Relaxed point defects in Na2CuVO4 (Pmn21)

Each is one defect in a periodic cell, named by the atoms that it adds and removes. Nearby atoms may have rearranged, and its site needn't be the most stable one. Unless it was free, the lattice is the bulk crystal's, which may come from another functional.

O in place of one Cu atom (Cu7Na16O33V8, charge -1), loosely relaxed in r2SCAN:
64
Lattice="6.5442 6.0192 -5.3936 6.5442 -6.0192 -5.3936 -6.5442 6.0192 -5.3936" pbc="T T T"
O 6.633 5.281 -14.539
Na 4.954 4.13 -13.636
Na 8.19 4.054 -13.491
V 3.329 7.031 -13.421
O 3.333 6.825 -11.716
O 5.109 4.118 -11.269
O 1.498 4.199 -11.328
O 1.585 10.259 -11.329
O 8.031 4.072 -11.176
Na 1.604 8.042 -10.989
Na 4.995 1.923 -10.869
Na 1.595 2 -10.888
Cu 3.314 4.909 -10.874
V 0.103 11.072 -10.863
Na 8.189 1.782 -10.791
V 6.563 4.99 -10.813
O 6.518 -0.751 -9.173
O 0.064 5.305 -9.162
O 6.546 5.282 -9.123
O 3.313 5.457 -8.884
O 3.272 -0.592 -8.766
O 9.886 -0.492 -8.78
O 1.837 7.908 -8.729
O 4.754 1.846 -8.565
O 1.878 1.867 -8.586
O -1.786 7.914 -8.56
O -1.764 1.924 -8.46
O 8.395 1.872 -8.481
Na 8.253 -1.895 -8.319
Cu 0.06 7.23 -8.268
Na 4.917 -1.964 -8.16
Cu 0.061 1.16 -8.23
Cu 6.571 1.182 -8.241
Na 8.232 4.113 -8.215
V 3.314 7.064 -8.24
V 3.3 0.982 -8.075
Na 1.708 4.133 -8.135
Na 4.904 4.112 -8.102
Na -1.561 4.168 -8.103
O 3.325 7.039 -6.558
O 3.305 0.759 -6.373
O 0.487 3.447 -6.374
O -3.262 6.903 -6.405
O 0.05 0.454 -6.27
O 6.556 0.563 -6.256
O 0.004 6.489 -6.313
O 5.133 -1.878 -5.857
O 5.383 4.015 -5.924
O -1.717 4.355 -5.77
O 1.647 4.137 -5.734
Na -1.461 2.059 -5.638
Cu 3.308 -1.205 -5.474
V 6.587 -0.961 -5.463
Na 4.956 1.916 -5.451
V -0.109 4.991 -5.478
Na 4.95 -4.137 -5.379
Na 1.632 1.807 -5.413
Cu -3.389 5.198 -5.332
O 3.322 -0.527 -3.484
O -1.776 1.893 -3.374
O 1.832 1.873 -3.166
Cu -0.027 1.174 -2.83
V 3.298 1.022 -2.721
O 0.014 0.581 -0.867

O in place of one V atom (Cu8Na16O33V7, charge -1, atomic moments summing to 1.9 μB), loosely relaxed in r2SCAN:
64
Lattice="6.5442 6.0192 -5.3936 6.5442 -6.0192 -5.3936 -6.5442 6.0192 -5.3936" pbc="T T T"
O 6.525 5.35 -14.491
Na 8.238 4.076 -13.741
Na 4.849 4.149 -13.616
O 3.109 6.799 -11.807
O 6.49 0.838 -11.365
O 5.42 4.282 -11.447
O 2.616 3.6 -11.165
Na 8.445 2.244 -11.097
O 1.478 10.1 -11.105
Na 4.611 2.197 -10.987
Cu 3.651 5.065 -10.957
V 6.723 5.263 -10.868
Na 1.556 1.77 -10.817
V 0.017 10.98 -10.773
Na 1.3 6.623 -10.373
Na -1.557 4.086 -9.231
O 6.636 -0.796 -9.059
O 6.725 5.227 -9.145
O 3.419 5.511 -9.066
O 9.75 -0.509 -8.91
O 0.194 5.355 -8.893
O 3.359 -0.518 -8.824
O 8.298 1.912 -8.675
O 4.619 1.986 -8.665
Na 1.829 4.003 -8.638
O 2.066 7.945 -8.585
O 1.746 1.77 -8.548
O -1.889 1.866 -8.472
Cu 6.549 1.091 -8.268
O -1.817 7.945 -8.252
V 3.423 7.008 -8.164
V 3.268 1.04 -8.123
V 9.71 1.02 -8.13
Cu -0.077 1.171 -8.104
Na 8.397 4.115 -8.052
Na 5.005 4.153 -8.107
Na 4.975 -2.019 -8.016
V -3.32 7.021 -8.046
Cu -0.396 6.627 -7.85
Na 8.2 -1.873 -7.783
O 3.333 6.584 -6.509
O 6.096 0.597 -6.445
O 3.252 0.971 -6.367
O -3.407 6.581 -6.403
O 5.487 -0.684 -6.188
O 1.661 -1.404 -6.097
O -0.058 0.843 -6.075
Cu 3.545 -0.864 -5.961
O 1.426 4.327 -5.946
O 3.978 -2.604 -5.849
O -1.419 4.303 -5.77
O 5.086 4.064 -5.75
Na -1.819 2.128 -5.535
Cu 3.259 4.795 -5.526
Na 4.902 -4.454 -5.367
Na 1.6 2.174 -5.425
Cu -3.258 4.804 -5.438
V 0.02 5.188 -5.38
Na 4.902 1.901 -5.166
O 3.31 -0.412 -3.59
O -1.648 1.829 -3.207
O 1.834 1.959 -3.134
Cu 0.108 1.089 -2.833
O 0.013 0.402 -0.892

O in place of one V atom (Cu8Na16O33V7, charge -3), loosely relaxed in r2SCAN:
64
Lattice="6.5442 6.0192 -5.3936 6.5442 -6.0192 -5.3936 -6.5442 6.0192 -5.3936" pbc="T T T"
O 6.765 5.256 -14.412
Na 4.957 4.068 -13.767
O 3.201 7.024 -11.98
O 5.355 4.086 -11.464
Na 8.401 2.198 -11.156
O 1.568 10.22 -11.242
Cu 3.559 4.135 -11.147
O 1.818 3.906 -11.017
O 8.052 4.507 -10.99
Na 5.017 1.871 -10.877
Na 1.636 1.776 -10.829
V 6.51 5.197 -10.744
Na 1.494 6.125 -10.696
V 0.108 11.003 -10.722
O 6.655 -1.227 -9.366
O -0.296 5.391 -9.193
O 3.503 -0.346 -8.979
O 6.326 5.33 -9.04
O 3.132 5.661 -8.963
O 9.778 -0.58 -8.889
O 8.408 1.982 -8.863
O -1.781 1.806 -8.731
Na 1.534 4.072 -8.746
O 4.721 2.182 -8.63
O -1.849 7.88 -8.581
O 1.792 1.838 -8.536
V 9.791 1.038 -8.26
Cu 6.616 1.588 -8.336
Na -1.728 4 -8.289
O 1.758 7.986 -8.279
V 3.351 1.156 -8.157
Cu 0.023 7.078 -8.161
Cu -0.023 1.118 -8.139
Na 8.054 4.137 -8.137
V 3.267 7.094 -8.055
Na 2.084 -1.812 -7.963
Na 4.669 4.345 -7.892
Na 8.075 -1.677 -7.767
Na 5.235 -1.237 -7.596
O 6.586 0.443 -6.907
O 3.765 -2.454 -6.468
O 3.365 0.934 -6.473
O 3.417 6.601 -6.414
O -3.218 6.769 -6.411
O 1.516 4.12 -6.285
O -0.087 0.744 -6.102
O -1.422 4.191 -6.133
O 0.135 6.618 -6.118
Na 5.015 -4.02 -5.632
O 5.199 4.047 -5.63
V 0.094 4.945 -5.634
Na 5.284 1.586 -5.485
Na 1.683 2.018 -5.472
Cu -3.169 4.872 -5.497
Na -1.798 2.067 -5.402
Cu 3.112 4.876 -5.412
Cu 3.485 -1.225 -5.169
O 5.45 -0.756 -5.053
O 3.157 -0.542 -3.422
O -1.81 1.883 -3.165
O 1.8 1.927 -3.116
Cu -0.01 1.276 -2.802
V 3.25 1.034 -2.699
O 0.004 0.464 -0.792

O in place of one V atom (Cu8Na16O33V7, charge -5), loosely relaxed in r2SCAN:
64
Lattice="6.5442 6.0192 -5.3936 6.5442 -6.0192 -5.3936 -6.5442 6.0192 -5.3936" pbc="T T T"
O 6.523 5.288 -14.487
Na 4.745 4.176 -13.66
Na 8.252 4.181 -13.6
O 3.246 6.931 -11.797
O 5.211 4.35 -11.484
O 7.901 4.424 -11.412
O 1.454 10.028 -11.155
O 6.529 0.878 -11.145
Cu 3.361 5.105 -11.134
Na 4.555 2.234 -11.01
Na 8.491 2.248 -11.04
O 2.434 3.498 -11.031
V 6.529 5.22 -10.815
V -0.013 10.892 -10.766
Na 1.626 1.575 -10.746
Na 1.507 6.911 -10.289
Na -1.538 4.205 -9.422
O 6.573 -0.906 -9.126
O 6.515 5.098 -9.063
O 0.062 5.68 -9.103
O 3.295 -0.473 -8.972
Na 1.635 4.131 -8.963
O 3.353 5.672 -9.021
O 9.705 -0.445 -8.926
O 4.667 1.97 -8.68
O 8.386 2.019 -8.671
O -1.824 1.913 -8.55
O 1.792 1.843 -8.462
O -2.03 8.058 -8.489
O 2.123 8.094 -8.445
Cu 6.497 1.38 -8.35
V 3.306 1.026 -8.091
V 9.758 1.08 -8.13
Cu -0.036 1.31 -8.11
Na 4.76 4.138 -8.064
Na 8.336 4.187 -8.12
V 3.461 7.097 -8.062
Na 4.878 -1.94 -7.958
Cu 0.014 6.471 -7.537
Na 7.806 -1.616 -7.368
O 6.824 0.467 -6.663
O -3.337 6.583 -6.484
O 5.883 -0.69 -6.428
O 3.391 6.561 -6.431
O 3.345 1.001 -6.35
O -0.013 0.829 -6.071
Cu 3.356 -0.846 -5.956
O 1.425 4.249 -5.954
O 3.927 -2.614 -5.932
O -1.45 4.261 -5.876
O 5.057 4.012 -5.74
Cu -3.286 4.732 -5.538
Cu 3.234 4.757 -5.484
Na 4.972 -4.374 -5.407
Na -1.704 2.107 -5.447
Na 1.685 2.117 -5.396
V 0.001 5.118 -5.411
Na 5.264 0.986 -5.037
O 3.224 -0.358 -3.707
O -1.605 1.89 -3.161
O 1.706 1.977 -3.109
Cu 0.084 0.943 -2.821
V 3.157 1.061 -2.738
O 0.007 0.337 -0.854

O in place of one V atom (Cu8Na16O33V7, charge -2, atomic moments summing to 2.9 μB), loosely relaxed in r2SCAN:
64
Lattice="6.5442 6.0192 -5.3936 6.5442 -6.0192 -5.3936 -6.5442 6.0192 -5.3936" pbc="T T T"
O 6.544 5.33 -14.487
Na 8.262 4.106 -13.679
Na 4.842 4.13 -13.646
O 3.137 6.831 -11.81
O 5.359 4.296 -11.472
O 6.482 0.846 -11.323
Na 8.505 2.26 -11.089
O 2.537 3.541 -11.139
O 1.48 10.058 -11.11
Na 4.576 2.209 -11.013
Cu 3.574 5.034 -11.049
V 6.676 5.244 -10.859
Na 1.552 1.677 -10.841
V 0.015 10.924 -10.762
Na 1.354 6.676 -10.333
Na -1.552 4.094 -9.221
O 6.66 5.191 -9.127
O 3.413 5.573 -9.08
O 6.61 -0.78 -9.048
O 9.733 -0.531 -8.884
Na 1.815 3.997 -8.893
O 0.186 5.384 -8.926
O 3.354 -0.505 -8.835
O 8.323 1.917 -8.686
O 4.635 2 -8.694
O 1.745 1.776 -8.57
O -1.868 1.843 -8.486
O 2.07 7.982 -8.51
Cu 6.476 1.18 -8.397
O -1.83 7.937 -8.26
V 9.72 1.018 -8.136
V 3.271 1.061 -8.13
Cu -0.061 1.165 -8.097
Na 8.372 4.12 -8.08
Na 4.932 4.172 -8.074
V 3.431 7.025 -8.133
Na 4.981 -1.983 -7.92
Cu -0.374 6.632 -7.82
Na 8.138 -1.862 -7.735
O 6.303 0.696 -6.513
O 3.364 6.553 -6.488
O 3.24 1.033 -6.392
O -3.398 6.54 -6.424
O 5.625 -0.555 -6.203
O 1.592 -1.449 -6.063
O -0.052 0.841 -6.069
Cu 3.557 -0.823 -5.911
O 1.424 4.332 -5.902
O 4.033 -2.583 -5.829
O -1.425 4.289 -5.771
O 5.08 3.998 -5.696
Na -1.803 2.115 -5.486
Cu 3.262 4.765 -5.499
Na 4.926 -4.441 -5.381
Na 1.593 2.178 -5.414
Cu -3.265 4.758 -5.436
V 0.008 5.18 -5.361
Na 4.964 1.769 -5.17
O 3.288 -0.407 -3.622
O -1.639 1.856 -3.17
O 1.82 1.955 -3.122
Cu 0.105 1.08 -2.836
V 3.216 0.994 -2.665
O -0.009 0.333 -0.899

Na in place of one O atom (Cu8Na17O31V8, charge +1), loosely relaxed in r2SCAN:
64
Lattice="6.5442 6.0192 -5.3936 6.5442 -6.0192 -5.3936 -6.5442 6.0192 -5.3936" pbc="T T T"
O 6.454 4.964 -14.603
Na 4.695 3.972 -13.664
Na 8.268 4.105 -13.645
Cu 6.169 6.287 -13.364
O 3.211 6.753 -11.887
O 5.105 4.259 -11.303
O 7.977 4.305 -11.333
O 1.459 4.127 -11.104
O 1.861 10.218 -11.139
Cu 3.273 4.871 -11.011
Na 1.685 1.861 -10.85
Na 8.189 2.072 -10.94
V 6.537 5.188 -10.895
Na 1.55 7.954 -10.887
V 0.266 10.908 -10.914
Na 4.933 2.053 -10.814
V -0.023 4.997 -10.724
O 6.559 5.454 -9.209
O 6.448 -0.719 -9.11
O 3.475 5.68 -9.069
O 9.698 -0.538 -9.011
O -0.027 5.234 -9.014
O 3.277 -0.425 -8.943
O -1.781 1.795 -8.576
O 8.375 1.941 -8.606
O 1.949 2.075 -8.564
O -1.815 7.821 -8.63
O 4.797 1.912 -8.514
Na 1.921 4.302 -8.496
O 1.84 7.888 -8.508
Na -1.913 4.113 -8.404
Na 4.951 4.177 -8.255
V 9.783 0.984 -8.187
Cu 6.599 1.176 -8.196
Cu 0.016 7.165 -8.196
V 3.306 1.088 -8.117
Na 8.071 4.146 -8.114
V -3.272 7.021 -8.08
V 3.319 7.058 -8.069
Na 4.841 -1.774 -7.983
Na 8.088 -1.833 -8.043
Na 0.091 2.736 -7.436
O 3.263 0.778 -6.424
O 3.245 6.629 -6.397
O -3.143 6.769 -6.396
O 6.541 0.445 -6.216
O -0.048 0.815 -6.194
O 5.729 3.808 -6.238
O -0.026 6.707 -6.191
O -1.248 4.011 -6.1
O 5.055 -1.925 -5.695
Na 5.002 -4.272 -5.5
Cu 3.255 -1.114 -5.522
Na 4.963 1.88 -5.526
Cu 2.296 5.117 -5.469
Cu -2.855 4.931 -5.442
V -0.105 5.186 -5.417
Na -1.807 1.903 -5.261
Na 1.731 1.88 -5.226
O 3.093 -0.48 -3.543
O 1.842 1.981 -2.979
O -1.797 2.025 -2.935
Cu 0.006 1.215 -2.747
O 0.143 0.431 -0.848

Na in place of one O atom (Cu8Na17O31V8, charge +3), loosely relaxed in r2SCAN:
64
Lattice="6.5442 6.0192 -5.3936 6.5442 -6.0192 -5.3936 -6.5442 6.0192 -5.3936" pbc="T T T"
O 6.688 5.031 -14.611
Na 4.937 3.99 -13.626
Na 8.396 4.077 -13.555
V 3.329 7.041 -13.51
O 3.263 6.907 -11.809
O 1.336 9.963 -11.56
O 5.078 4.453 -11.371
O 7.953 4.275 -11.265
O 1.478 4.145 -11.125
Na 1.628 1.848 -10.982
Cu 3.238 5.022 -11.049
Na 8.058 1.845 -10.932
Na 4.843 2.363 -10.879
V 6.54 5.269 -10.926
Na 1.57 7.875 -10.78
V 0.012 5.012 -10.691
O 3.752 -0.436 -9.318
O 6.418 -0.781 -9.235
O 6.555 5.553 -9.241
O 0.058 5.188 -8.966
O 3.433 5.656 -9.033
O 9.85 -0.599 -8.773
Na 2.008 4.081 -8.775
O 8.421 1.836 -8.665
O 1.991 1.869 -8.641
O 4.869 1.995 -8.552
O -1.802 7.835 -8.572
O -1.724 1.849 -8.545
Na 8.103 4.068 -8.451
O 1.767 7.876 -8.454
Na -1.92 4.145 -8.435
V 3.456 1.03 -8.281
Cu 6.706 0.998 -8.152
Na 5 4.279 -8.195
Na 8.114 -1.832 -8.131
Cu -0.006 7.023 -8.061
V 3.267 7.052 -8.059
Cu -0.033 0.383 -8.006
V -3.223 7.017 -8.014
Na 4.956 -1.842 -7.887
Na 0.047 2.923 -7.265
O 3.401 0.554 -6.648
O 3.207 6.657 -6.386
O -3.02 6.672 -6.305
O 6.545 0.459 -6.202
O 0.079 0.905 -6.204
O -1.497 4.107 -6.051
O -0.326 6.686 -6.097
O 5.065 4.075 -5.925
Cu -3.689 4.884 -5.667
O 5.084 -1.9 -5.636
Cu 3.26 -1.293 -5.585
Na 4.93 -4.141 -5.479
Na 4.942 1.861 -5.537
V 6.552 4.919 -5.546
Na -1.73 1.951 -5.219
Cu 3.708 5.219 -5.218
V -1.178 5.544 -5.157
Na 1.949 1.309 -5.063
O 3.12 -0.381 -3.624
O -1.849 2.025 -2.936
O 1.868 1.949 -2.83
Cu -0.025 1.269 -2.733
O -0.01 0.46 -0.852

Na in place of one O atom (Cu8Na17O31V8, charge -1), loosely relaxed in r2SCAN:
64
Lattice="6.5442 6.0192 -5.3936 6.5442 -6.0192 -5.3936 -6.5442 6.0192 -5.3936" pbc="T T T"
O 6.611 5.077 -14.434
Na 4.897 4.054 -13.532
O 3.371 6.774 -11.83
O 1.457 4.177 -11.289
O 5.093 4.207 -11.199
O 7.953 4.182 -11.186
O 1.468 10.103 -11.172
Na 1.645 1.969 -10.995
Na 4.954 2.01 -10.953
Na 1.6 7.826 -11.015
Cu 3.256 4.776 -10.929
Na 8.156 1.924 -10.842
V 0.019 11.006 -10.756
V 6.511 5.04 -10.598
O 6.582 -0.738 -9.1
O -0.025 5.203 -9.093
O 9.873 -0.543 -8.929
O 6.548 5.177 -8.892
O 3.362 5.371 -8.928
Na 1.87 9.748 -8.867
O -1.857 2.016 -8.656
O 1.787 7.641 -8.686
O -1.836 7.883 -8.671
O 3.286 -0.639 -8.606
O 1.781 1.888 -8.555
O 4.911 1.976 -8.608
Cu -0.053 1.846 -8.527
O 8.39 1.859 -8.508
V 3.401 1.137 -8.438
Cu -0.067 7.159 -8.251
Na 8.241 -1.899 -8.188
Cu 6.607 1.132 -8.185
Na 4.986 -1.949 -8.12
V 9.87 0.985 -8.138
Na 1.677 4.149 -8.145
Na -1.731 4.225 -8.081
V 3.274 6.894 -8.141
Na 4.888 4.083 -8.012
Na 8.266 4.082 -8.04
Na 1.339 -0.219 -7.452
O -3.232 6.812 -6.498
O 3.202 6.699 -6.436
O 6.473 0.51 -6.22
O -0.012 6.619 -6.23
O 5.066 -1.926 -5.856
O 0.038 0.599 -5.892
O 1.423 4.186 -5.877
O 5.081 4.131 -5.781
O -1.504 4.22 -5.801
Na 4.876 -4.147 -5.592
Na 4.869 1.889 -5.577
Cu 3.266 -1.453 -5.525
Na 1.659 2.035 -5.455
Cu 3.254 4.744 -5.516
V 6.518 -1.017 -5.407
Na -1.612 1.994 -5.42
V -0.019 5.093 -5.418
Cu -3.073 5.428 -5.164
O 3.211 -0.541 -3.638
O 1.762 1.891 -3.169
O -1.849 1.853 -3.118
V 3.244 0.986 -2.823
Cu -0.015 1.144 -2.729
O 0.028 0.532 -0.717

Na in place of one O atom (Cu8Na17O31V8, charge +2, atomic moments summing to 0.9 μB), loosely relaxed in r2SCAN:
64
Lattice="6.5442 6.0192 -5.3936 6.5442 -6.0192 -5.3936 -6.5442 6.0192 -5.3936" pbc="T T T"
O 6.82 4.957 -14.618
Na 8.554 3.963 -13.596
Na 4.982 4.141 -13.622
O 3.299 6.896 -11.807
O 1.384 10.097 -11.64
O 5.103 4.406 -11.354
O 7.984 4.225 -11.26
O 1.507 4.152 -11.093
Na 4.763 2.246 -11.028
Cu 3.281 5.034 -10.985
Na 1.54 1.867 -10.949
V 6.567 5.228 -10.938
Na 1.592 7.96 -10.877
Na 7.984 1.813 -10.828
V 0.047 5.039 -10.663
O 6.553 5.537 -9.254
O 3.774 -0.509 -9.226
O 6.546 -0.81 -9.077
O 3.438 5.551 -8.958
O 9.883 -0.466 -8.869
O 0.083 5.2 -8.94
O 4.791 1.99 -8.65
Na 1.98 3.994 -8.695
O 1.89 1.742 -8.645
O -1.975 2.097 -8.623
O 8.28 1.864 -8.542
Na 8.175 4.112 -8.515
O 1.759 7.804 -8.547
Na -1.926 4.359 -8.398
O -1.857 7.962 -8.447
V 3.442 0.961 -8.284
Na 5.055 4.194 -8.211
Na 8.232 -1.746 -8.061
Cu 6.505 1.046 -8.126
V 9.795 1.106 -8.117
Cu -0.039 7.056 -8.062
Cu 0.518 0.313 -8.023
V 3.218 6.984 -8.039
Na 5.047 -1.909 -7.868
Na -0.21 2.808 -7.361
O 3.429 0.621 -6.606
O -3.282 6.671 -6.392
O 3.102 6.662 -6.35
O 0.103 0.845 -6.249
O 6.562 0.5 -6.141
O -0.309 6.639 -6.118
O -1.569 4.034 -6.003
O 5.127 4.02 -5.932
Cu -3.401 4.598 -5.876
O 5.116 -1.861 -5.631
Cu 3.28 -1.223 -5.612
V 6.586 4.931 -5.55
Na 4.835 -4.11 -5.484
Na 4.94 1.837 -5.392
Cu 3.765 5.176 -5.289
Na -1.707 1.887 -5.16
Na 1.92 1.468 -5.145
V -1.022 5.482 -5.05
O 3.094 -0.252 -3.72
O -1.904 1.97 -2.885
O 1.765 2.052 -2.933
V 3.213 1.094 -2.653
Cu -0.041 1.24 -2.714
O -0.082 0.49 -0.809

Cu in place of one O atom (Cu9Na16O31V8, charge +1), loosely relaxed in r2SCAN:
64
Lattice="6.5442 6.0192 -5.3936 6.5442 -6.0192 -5.3936 -6.5442 6.0192 -5.3936" pbc="T T T"
O 6.564 5.257 -14.477
Na 8.243 3.981 -13.714
Na 4.893 4.034 -13.616
O 3.263 6.716 -11.83
O 5.089 4.172 -11.274
Na 1.592 1.954 -11.177
O 1.498 4.208 -11.242
O 8.005 4.231 -11.232
O 1.456 10.118 -11.219
Na 8.193 1.957 -10.904
Cu 3.302 4.87 -10.879
Na 1.587 7.88 -10.889
Na 4.855 1.957 -10.78
V 0.007 11.02 -10.786
V 6.499 5.04 -10.74
O 6.55 -0.676 -9.164
O 3.267 -0.566 -9.088
O 6.49 5.208 -9.052
O -0.041 5.277 -9.139
O 9.856 -0.56 -8.933
O 1.82 1.929 -8.927
O 3.303 5.423 -8.903
O -1.87 7.838 -8.663
O 8.405 1.848 -8.583
O 1.8 7.8 -8.579
O -1.734 1.82 -8.486
V 3.156 0.966 -8.372
O 4.684 1.8 -8.279
Na 4.902 -1.9 -8.229
Cu 0.166 1.096 -8.215
Cu 6.58 1.212 -8.21
Na -1.654 4.07 -8.173
Na 1.636 4.088 -8.249
Cu -0.052 7.179 -8.247
Na 8.195 -1.81 -8.125
V 9.859 0.957 -8.129
Na 4.854 4.068 -8.057
Na 8.174 4.05 -8.135
V 3.282 6.966 -8.142
Cu 1.987 0.137 -6.516
O -3.209 6.704 -6.464
O 3.309 6.777 -6.437
O 6.497 0.527 -6.242
O -0.06 6.713 -6.231
O 0.071 0.639 -6.062
O 1.461 4.337 -5.953
O 5.186 -1.991 -5.939
O -1.409 4.193 -5.909
O 5.094 4.106 -5.784
Na 4.784 1.848 -5.634
Cu -3.261 4.774 -5.635
Na -1.687 1.966 -5.546
Cu 3.3 4.868 -5.532
V -0.009 5.168 -5.478
Na 4.969 -4.182 -5.412
Cu 3.545 -1.23 -5.381
V 6.56 -0.989 -5.439
Na 1.357 2.301 -5.18
O 3.207 -0.596 -3.555
O -1.841 1.869 -3.241
O 1.775 1.881 -3.029
V 3.252 0.945 -2.754
Cu -0.081 1.14 -2.797
O -0.009 0.474 -0.842

Cu in place of one O atom (Cu9Na16O31V8, charge +3), loosely relaxed in r2SCAN:
64
Lattice="6.5442 6.0192 -5.3936 6.5442 -6.0192 -5.3936 -6.5442 6.0192 -5.3936" pbc="T T T"
O 6.678 5.275 -14.517
Na 4.978 4.091 -13.66
Na 8.379 4.153 -13.623
O 3.29 6.832 -11.839
O 5.105 4.494 -11.393
O 8.024 4.245 -11.324
O 1.338 9.955 -11.344
O 1.472 4.13 -11.197
Cu 3.23 4.777 -11.196
Na 1.618 1.888 -11.094
Na 4.782 2.391 -10.922
V 6.628 5.207 -10.939
Na 7.982 1.979 -10.845
V 0.034 5.074 -10.812
Na 1.636 7.828 -10.749
Na 4.684 6.932 -10.188
O 3.854 -0.475 -9.381
O 6.501 -0.746 -9.264
O 6.541 5.474 -9.252
O 0.052 5.434 -9.142
O 9.803 -0.592 -8.815
O 2 1.748 -8.792
O 3.286 5.591 -8.85
O -1.728 1.803 -8.638
O 8.441 1.897 -8.626
O 4.87 2.019 -8.616
O -1.834 7.9 -8.601
Cu 0.138 1.278 -8.496
Na 1.719 4.027 -8.54
Na -1.687 4.102 -8.483
V 3.504 0.995 -8.351
O 1.745 7.934 -8.383
Na 8.155 4.114 -8.282
Na 8.128 -1.885 -8.211
Cu 6.704 1.071 -8.24
V 9.866 1.001 -8.14
Na 4.963 4.26 -8.098
V -3.213 6.994 -8.08
Na 4.994 -1.963 -8
Cu -0.056 7.129 -8.047
V 3.141 7.007 -7.891
O 3.42 0.562 -6.708
Cu -0.493 2.513 -6.38
O -3.025 6.695 -6.362
O 6.591 0.498 -6.34
O 0.144 0.8 -6.242
O -1.23 4.136 -6.184
O 3.016 6.679 -6.212
O -0.326 6.782 -6.087
O 5.097 4.018 -5.771
O 5.116 -1.864 -5.725
Cu -3.796 5.075 -5.674
Na 4.888 -4.111 -5.576
Cu 3.3 -1.233 -5.608
Na 5.001 1.806 -5.528
V 6.546 4.958 -5.411
Cu 3.704 5.168 -5.294
Na 1.99 1.558 -5.241
V -1.078 5.546 -5.188
O 3.223 -0.445 -3.637
O 1.846 1.881 -2.943
Cu 0.007 1.281 -2.731
O -1.894 1.867 -2.747
O -0.034 0.434 -0.853

Cu in place of one O atom (Cu9Na16O31V8, charge -1), loosely relaxed in r2SCAN:
64
Lattice="6.5442 6.0192 -5.3936 6.5442 -6.0192 -5.3936 -6.5442 6.0192 -5.3936" pbc="T T T"
O 6.618 5.252 -14.494
Na 4.935 4.079 -13.607
Na 8.188 4.053 -13.489
O 3.272 6.795 -11.814
O 1.44 4.216 -11.293
O 5.071 4.164 -11.292
O 1.65 10.238 -11.256
O 7.977 4.063 -11.196
Cu 3.269 4.884 -10.979
Na 8.157 1.754 -10.89
Na 1.604 2.007 -10.938
Na 1.607 7.997 -10.882
Na 4.854 2.03 -10.807
V 6.535 5.002 -10.815
V 0.186 11.094 -10.816
O 0.024 5.362 -9.179
O 6.416 -0.802 -9.072
O 6.515 5.272 -9.122
O 3.304 5.481 -8.991
O 9.909 -0.525 -8.924
O 3.241 -0.603 -8.828
O 1.795 1.806 -8.632
O 8.356 1.83 -8.585
O -1.81 1.897 -8.573
O -1.852 7.893 -8.627
O 1.826 7.877 -8.55
O 4.683 1.845 -8.527
Na 1.7 4.04 -8.479
Na 8.203 -1.888 -8.3
Cu 6.524 1.132 -8.279
Cu -0.016 1.171 -8.231
Na -1.6 4.12 -8.247
Na 8.187 4.065 -8.177
V 3.293 6.984 -8.158
Cu -0.017 7.239 -8.238
Na 4.837 -1.976 -8.081
V 3.233 0.949 -8.091
V 9.837 0.992 -8.126
Na 4.848 4.091 -8.12
O 3.352 6.712 -6.465
O 3.234 0.651 -6.405
O -3.279 6.879 -6.419
O 0.023 0.484 -6.254
O 6.507 0.611 -6.26
O -0.164 6.668 -6.274
O -1.677 4.042 -6.016
O 5.435 4.054 -5.945
Cu 1.505 4.307 -5.853
O 5.079 -1.863 -5.821
Na 4.942 -4.122 -5.469
Cu 3.238 -1.242 -5.475
V 6.524 -0.912 -5.473
Na -1.56 1.906 -5.509
Na 4.826 1.962 -5.542
Cu 3.656 4.772 -5.504
Na 1.637 1.742 -5.388
Cu -3.19 5.117 -5.392
V -0.571 5.246 -5.364
O 3.247 -0.559 -3.491
O -1.814 1.874 -3.212
O 1.788 1.86 -3.133
Cu -0.029 1.163 -2.808
V 3.26 0.994 -2.735
O 0.058 0.59 -0.826

Cu in place of one O atom (Cu9Na16O31V8, charge -3, atomic moments summing to 3.4 μB), loosely relaxed in r2SCAN:
64
Lattice="6.5442 6.0192 -5.3936 6.5442 -6.0192 -5.3936 -6.5442 6.0192 -5.3936" pbc="T T T"
O 6.524 5.035 -14.383
Na 8.274 3.986 -13.525
V 3.375 6.881 -13.463
Na 4.863 3.956 -13.404
O 3.438 7.14 -11.679
O 8.143 3.76 -11.239
O 1.378 4.075 -11.203
O 4.933 3.832 -11.111
Cu 4.208 5.556 -11.121
O 1.448 10.092 -11.144
Na 1.61 1.907 -10.933
Na 1.582 7.869 -10.855
Na 4.759 1.716 -10.683
Na 8.243 1.655 -10.67
V -0.016 10.968 -10.691
V 6.609 4.318 -10.553
O 6.548 -0.915 -9.35
O -0.019 5.32 -9.107
O 3.437 5.604 -9.004
O 9.805 -0.731 -8.851
O 3.253 -0.593 -8.942
O -1.804 1.813 -8.795
O 6.573 4.785 -8.818
O 1.797 1.921 -8.635
O -1.895 7.827 -8.628
O 1.706 7.81 -8.578
O 8.379 1.725 -8.461
O 4.729 1.796 -8.456
Na -1.726 4.043 -8.481
Na 1.771 4.169 -8.515
Cu -0.01 1.563 -8.418
Cu 6.546 1.372 -8.254
Cu -0.1 7.22 -8.211
Na 8.108 -1.889 -8.056
V 3.201 0.931 -8.051
V 3.232 7.068 -8.131
Na 4.935 -1.688 -8.025
Na 8.361 3.899 -7.963
Na 4.729 4.017 -8.048
O -3.355 6.723 -6.493
O 3.259 6.715 -6.452
Cu 0.033 0.472 -6.275
O 6.567 0.484 -6.283
O 3.258 1.017 -6.261
O -1.498 4.316 -6.201
O 1.473 4.406 -6.236
O -0.071 6.733 -6.221
O 5.124 -1.887 -5.81
O 5.064 4.104 -5.798
Na 4.917 -4.073 -5.71
Cu 2.371 -0.507 -5.664
V -0.026 5.108 -5.669
Na 5.056 1.903 -5.484
Na 1.823 2.427 -5.465
Cu -3.28 4.897 -5.485
V 6.536 -1.008 -5.414
Cu 3.285 4.962 -5.421
Na -1.637 2.345 -5.214
Cu 0.489 0.573 -3.89
O 3.147 -0.582 -3.586
O 1.775 1.917 -3.231
O -2.054 2.18 -3.035
V 3.192 0.946 -2.795
O 0.002 0.492 -0.541
